Relaxed structures: Al0.125Ga0.875N/In0.0625Ga0.9375N on GaN(0001)

Each layer is strained to the substrate's lattice, and an alloy is one quasirandom cell.

A superlattice of the two layers (Al3Ga44InN48), relaxed in r2SCAN:
96
Lattice="6.364 0 0 -3.182 5.5114 0 0 0 31.1586" pbc="T T T"
N 3.182 1.841 0.639
N 0 1.878 0.647
N -1.558 4.571 0.658
N 1.558 4.571 0.658
Ga 1.589 0.919 1.269
Ga 4.775 0.919 1.269
Al 0 3.673 1.265
Ga 3.182 3.676 1.281
N 1.591 0.919 3.22
N 4.773 0.919 3.22
N 0 3.675 3.163
N 3.182 3.674 3.231
Ga 0 1.845 3.845
Ga 3.182 1.835 3.862
Ga -1.582 4.59 3.85
Ga 1.582 4.59 3.85
N 0 1.84 5.796
N 3.182 1.834 5.816
N -1.586 4.594 5.806
N 1.586 4.594 5.806
Ga 1.586 0.92 6.45
Ga 4.778 0.92 6.45
Ga 3.182 3.677 6.439
Ga 0 3.671 6.451
N 1.553 0.938 8.411
N 4.811 0.938 8.411
N 0 3.633 8.404
N 3.182 3.678 8.39
Al 0 1.841 9.027
Ga 3.182 1.836 9.019
Ga -1.587 4.592 9.029
Ga 1.587 4.592 9.029
N 0 1.88 10.928
N 3.182 1.838 10.964
N -1.556 4.574 10.984
N 1.556 4.574 10.984
Ga 1.584 0.922 11.588
Ga 4.78 0.922 11.588
Al 0 3.668 11.583
Ga 3.182 3.677 11.599
N 1.588 0.92 13.539
N 4.776 0.92 13.539
N 0 3.67 13.482
N 3.182 3.675 13.546
Ga 0 1.845 14.171
Ga 3.182 1.836 14.178
Ga -1.583 4.59 14.168
Ga 1.583 4.59 14.168
N 0 1.84 16.125
N 3.182 1.835 16.129
N -1.587 4.592 16.123
N 1.587 4.592 16.123
Ga 1.589 0.918 16.767
Ga 4.775 0.918 16.767
Ga 0 3.672 16.773
Ga 3.182 3.675 16.76
N 1.589 0.919 18.724
N 4.775 0.919 18.724
N 0 3.672 18.728
N 3.182 3.674 18.711
Ga 0 1.836 19.377
Ga 3.182 1.841 19.357
Ga -1.595 4.59 19.36
Ga 1.595 4.59 19.36
N 0 1.836 21.343
N 3.182 1.846 21.309
N -1.599 4.588 21.311
N 1.599 4.588 21.311
Ga 1.607 0.909 21.952
Ga 4.757 0.909 21.952
Ga 0 3.691 21.952
Ga 3.182 3.673 21.979
N 1.685 0.865 23.891
N 4.679 0.865 23.891
N 0 3.782 23.891
N 3.182 3.673 23.954
In 0 1.837 24.631
Ga 3.182 1.828 24.597
Ga -1.583 4.597 24.595
Ga 1.583 4.597 24.595
N 3.182 1.834 26.575
N -1.589 4.595 26.571
N 1.589 4.595 26.571
N 0 1.837 26.747
Ga 3.182 3.675 27.222
Ga 1.607 0.908 27.269
Ga 4.757 0.908 27.269
Ga 0 3.694 27.265
N 1.598 0.912 29.222
N 4.766 0.912 29.222
N 0 3.686 29.212
N 3.182 3.677 29.191
Ga 0 1.841 29.841
Ga 3.182 1.842 29.851
Ga -1.592 4.589 29.859
Ga 1.592 4.589 29.859
